Relaxed structures from a DFT study of interstitial H in amorphous InGaZnO4 (cooled at 3 K/ps)

They can include metastable forms and reference structures, such as a clean host or a free molecule. Learned potentials proposed many of the starting structures, and made any amorphous part.

A periodic cell (24 Ga, 1 H, 24 In, 96 O and 24 Zn atoms, charge -1), relaxed in HSE06:
169
Lattice="12.8569 0 0 0 12.8569 0 0 0 12.8569" pbc="T T T"
Ga 2.368 1.2 0.227
O 3.699 12.678 0.224
In 7.842 2.857 0.292
Ga 9.885 7.58 0.296
Zn 2.319 11.11 0.514
O 1.009 12.652 0.459
Zn 10.128 12.787 0.611
O 6.439 4.516 0.704
O 6.625 9.256 0.72
Zn 0.085 6.827 0.778
Ga 4.665 4.092 0.886
O 3.818 7.109 0.89
O 3.98 2.335 1.027
O 11.081 6.303 0.999
O 8.157 6.891 1.046
Zn 4.318 8.968 0.999
In 11.759 9.943 1.007
Zn 0.229 3.661 1.092
O 0.524 8.637 1.177
Zn 7.055 11.131 1.23
O 1.115 5.341 1.441
O 10.004 8.983 1.525
O 1.33 2.129 1.585
In 5.027 0.602 1.703
O 9.106 3.763 1.7
O 6.83 1.683 1.812
H 9.264 10.695 1.813
O 8.904 11.608 1.803
O 11.078 0.736 2.126
Ga 6.882 8.084 2.197
O 2.82 10.264 2.255
In 0.224 0.247 2.371
Zn 10.37 2.512 2.409
O 5.704 11.695 2.449
O 4.016 4.556 2.541
In 7.898 5.234 2.455
Ga 11.105 5.566 2.713
O 12.641 10.939 2.67
O 11.785 3.835 2.846
O 5.065 8.65 2.791
In 2.897 2.749 2.938
In 4.264 6.633 3.025
In 1.343 9.053 2.999
O 6.396 6.496 3.11
O 3.399 0.67 3.223
Ga 1.313 5.721 3.182
O 7.973 8.989 3.348
Zn 9.822 8.338 3.398
Ga 7.343 2.208 3.474
O 2.304 7.22 3.525
In 4.458 10.512 3.549
Zn 9.535 12.644 3.506
O 9.609 6.237 3.583
O 12.499 6.425 3.685
O 9.088 1.696 3.833
O 7.133 3.95 3.955
O 1.738 4.152 4.063
O 0.702 1.363 4.202
In 11.404 10.188 4.479
O 6.296 1.219 4.635
Zn 12.791 3.403 4.702
Ga 7.629 9.907 4.85
O 11.002 12.281 4.78
O 0.481 9.06 4.932
O 8.374 11.638 4.86
Zn 6.215 5.31 5.021
In 2.573 0.529 5.114
O 4.339 5.928 5.137
O 5.891 10.57 5.099
O 3.655 2.528 5.231
O 0.961 11.966 5.211
Ga 12.395 0.415 5.447
O 3.26 10.429 5.35
Zn 9.66 2.428 5.508
Zn 3.108 4.413 5.472
Zn 9.503 5.954 5.587
In 12.651 6.886 5.744
O 11.647 2.181 5.764
Ga 5.383 2.261 5.848
Ga 1.484 10.355 5.86
In 6.594 12.323 5.899
O 0.139 4.798 6.138
O 7.561 6.19 6.243
O 5.381 8.221 6.242
O 9.464 4.13 6.304
O 8.182 8.953 6.29
O 10.741 7.22 6.351
Zn 9.643 11.998 6.465
O 5.882 3.861 6.587
Ga 4.398 9.715 6.679
Ga 4.108 6.81 6.826
O 10.935 10.54 6.856
O 2.83 0.279 7.145
O 5.821 0.977 7.136
O 9.504 1.121 7.087
Ga 6.932 7.743 7.091
O 3.014 8.305 7.148
Zn 9.964 8.859 7.077
O 3.099 5.066 7.337
O 12.346 0.131 7.376
In 7.831 4.496 7.508
O 7.911 11.82 7.541
O 0.845 10.176 7.552
O 0.627 6.961 7.67
O 5.148 11.004 7.735
In 11.275 2.038 7.845
In 1.089 4.811 7.953
Zn 4.629 3.929 8.103
O 5.43 6.459 8.132
Ga 12.22 11.207 8.082
Zn 1.307 0.811 8.161
In 7.824 0.938 8.388
Ga 1.568 8.581 8.382
O 0.385 2.568 8.502
In 4.424 0.249 8.593
O 7.54 2.928 8.754
O 7.336 8.425 8.782
Zn 11.82 7.268 8.927
O 3.849 2.319 8.957
O 8.705 5.685 9.033
O 10.173 8.349 9.008
In 6.891 10.652 9.008
O 2.783 9.606 9.408
Ga 8.667 7.396 9.597
O 1.002 12.393 9.596
O 6.311 12.762 9.629
O 10.59 2.833 9.692
O 0.262 8.47 9.675
O 11.48 11.161 9.741
Ga 5.24 6.317 9.949
O 1.54 4.527 9.992
O 5.183 4.46 9.997
O 11.654 5.645 9.982
Ga 2.205 11.141 10.133
O 8.767 0.516 10.25
Zn 9.914 4.646 10.208
Zn 6.898 3.53 10.44
O 3.717 12.166 10.359
In 0.231 2.579 10.618
In 3.378 3.393 10.649
O 5.638 10.025 10.636
O 8.335 10.347 10.633
O 3.719 7.057 10.705
Zn 4.012 8.955 10.696
In 10.307 9.772 10.683
Ga 10.078 1.56 10.963
Ga 0.239 5.408 11.066
O 6.516 6.955 11.086
Ga 7.153 0.411 11.214
O 11.834 1.088 11.257
In 12.62 12.072 11.359
O 2.062 2.003 11.466
O 8.418 4.301 11.519
O 8.987 7.737 11.462
Zn 0.494 8.701 11.516
In 7.139 8.926 11.617
O 6.547 2.07 11.678
O 1.211 10.544 11.67
Ga 4.776 11.529 11.749
O 1.177 6.756 11.924
O 12.589 3.962 12.095
O 11.406 8.637 12.096
O 3.561 4.618 12.335
Zn 7.445 5.816 12.333
Ga 3.016 6.381 12.304
O 3.797 10.05 12.405
O 11.028 11.364 12.542
O 6.403 12.136 12.47
O 9.365 1.484 12.655

A periodic cell (24 Ga, 24 In, 96 O and 24 Zn atoms), relaxed in r2SCAN:
168
Lattice="12.8569 0 0 0 12.8569 0 0 0 12.8569" pbc="T T T"
O 3.798 12.668 0.126
In 8.057 2.982 0.249
Ga 2.485 1.17 0.253
Ga 9.921 7.512 0.367
Zn 2.36 11.091 0.374
O 1.08 12.643 0.428
Zn 10.147 12.841 0.58
O 6.505 4.537 0.743
O 6.787 9.316 0.746
O 11.108 6.121 0.86
Zn 0.059 6.827 0.91
O 3.85 7.157 0.914
Ga 4.724 4.093 0.978
O 0.41 8.737 1.032
Zn 4.355 9.021 1.02
O 8.18 6.918 1.086
In 5.507 0.606 1.153
O 4.175 2.266 1.179
Zn 0.396 3.598 1.169
In 11.441 10.057 1.157
O 1.197 5.339 1.445
Zn 7.482 11.052 1.361
O 7.157 1.741 1.73
O 1.542 2.06 1.696
O 9.309 3.901 1.725
O 9.245 11.595 1.771
O 10.339 8.549 1.938
O 11.238 0.749 2.053
O 2.802 10.263 2.118
Ga 6.897 8.156 2.249
In 0.337 0.233 2.349
Zn 10.447 2.456 2.341
O 6.002 11.823 2.29
In 7.828 5.22 2.439
O 4.048 4.574 2.608
Ga 11.008 5.348 2.556
O 11.906 3.722 2.805
O 5.106 8.82 2.805
O 12.613 10.852 2.785
In 1.314 9.058 2.87
In 4.25 6.72 3.027
In 3.098 2.599 3.091
Ga 1.3 5.691 3.204
O 6.382 6.556 3.158
In 4.439 10.954 3.279
O 3.529 0.121 3.426
O 8.087 8.917 3.446
Zn 9.562 12.611 3.393
Ga 7.442 2.218 3.453
O 2.252 7.25 3.481
O 9.564 5.966 3.578
O 12.412 6.305 3.606
Zn 9.793 7.95 3.652
O 9.193 1.717 3.811
O 7.118 3.946 3.981
O 1.737 4.116 4.096
O 0.856 1.048 4.269
O 6.393 1.255 4.608
Zn 12.755 3.609 4.684
Ga 7.651 9.964 4.826
In 11.963 10.585 4.821
O 8.446 11.655 4.844
O 11 12.447 4.775
O 0.432 8.881 4.882
O 5.906 10.724 4.94
Zn 6.174 5.367 5.011
O 3.77 2.603 5.108
O 4.303 6.019 5.146
In 2.534 12.795 5.184
O 3.277 10.504 5.311
Ga 12.373 0.6 5.467
Zn 9.678 2.543 5.452
Zn 3.128 4.446 5.454
O 0.856 11.518 5.484
Zn 9.42 5.939 5.554
O 10.508 7.661 5.593
O 11.694 2.339 5.706
In 12.527 6.944 5.689
Ga 5.458 2.335 5.778
In 6.71 12.433 5.898
Ga 1.693 9.799 6.052
O -0.001 4.914 6.151
O 7.516 6.263 6.263
O 5.249 8.332 6.298
Ga 4.755 10.057 6.326
O 9.494 4.196 6.374
O 8.021 9.1 6.394
Zn 9.707 12.113 6.439
O 5.867 3.947 6.594
Ga 3.938 6.943 6.781
O 10.98 10.583 6.758
O 2.513 8.167 6.891
O 9.538 1.247 7.035
Zn 9.872 8.967 7.041
O 5.901 1.109 7.127
O 2.859 0.282 7.168
Ga 6.804 7.769 7.157
O 12.342 0.242 7.332
O 3.008 5.116 7.32
In 7.791 4.538 7.537
O 8.041 11.908 7.549
O 0.699 9.952 7.612
O 5.329 11.212 7.592
In 11.283 2.192 7.822
O 0.271 6.959 7.791
In 1.003 4.87 7.976
Zn 1.345 0.91 8.118
Zn 4.547 3.981 8.055
O 5.279 6.599 8.12
Ga 12.371 11.306 8.093
In 7.885 1.028 8.381
O 0.432 2.651 8.444
Ga 1.417 8.454 8.52
In 4.479 0.346 8.56
O 7.56 2.992 8.831
O 7.298 8.432 8.834
O 3.793 2.374 8.931
O 10.162 8.403 8.927
O 8.747 5.738 8.989
In 6.97 10.7 8.968
Zn 11.748 7.306 9.214
O 2.843 9.482 9.26
O 0.993 12.241 9.338
Ga 8.682 7.436 9.588
O 6.353 12.822 9.606
O 10.612 2.934 9.678
O 11.46 11.196 9.672
O 5.172 4.503 9.944
Ga 5.148 6.367 9.948
Ga 2.259 11.056 9.944
O 0.265 8.41 9.96
O 1.495 4.554 10.053
O 11.581 5.68 10.216
O 3.724 12.13 10.242
O 8.836 0.562 10.254
Zn 9.875 4.695 10.251
Zn 6.833 3.565 10.492
O 5.638 10.045 10.538
In 0.339 2.626 10.608
O 8.331 10.39 10.635
In 3.394 3.457 10.664
O 3.59 7.024 10.709
Zn 4.002 8.908 10.682
In 10.309 9.871 10.704
Ga 10.199 1.591 10.904
O 11.954 1.05 10.994
Ga 7.215 0.45 11.174
Ga 0.206 5.396 11.235
O 6.326 7.009 11.181
In 12.701 12.046 11.289
O 2.157 1.988 11.495
O 8.372 4.396 11.501
O 8.89 7.635 11.456
O 1.317 10.569 11.548
In 7.117 8.944 11.602
Ga 4.826 11.499 11.627
O 6.599 2.081 11.766
Zn 0.468 8.736 11.804
O 1.169 6.734 12.049
O 12.669 3.863 12.196
O 11.171 8.695 12.217
Zn 7.44 5.937 12.324
O 3.625 4.603 12.405
Ga 3.001 6.362 12.383
O 3.874 10.02 12.352
O 6.448 12.173 12.417
O 11.09 11.411 12.474
O 9.615 1.643 12.633
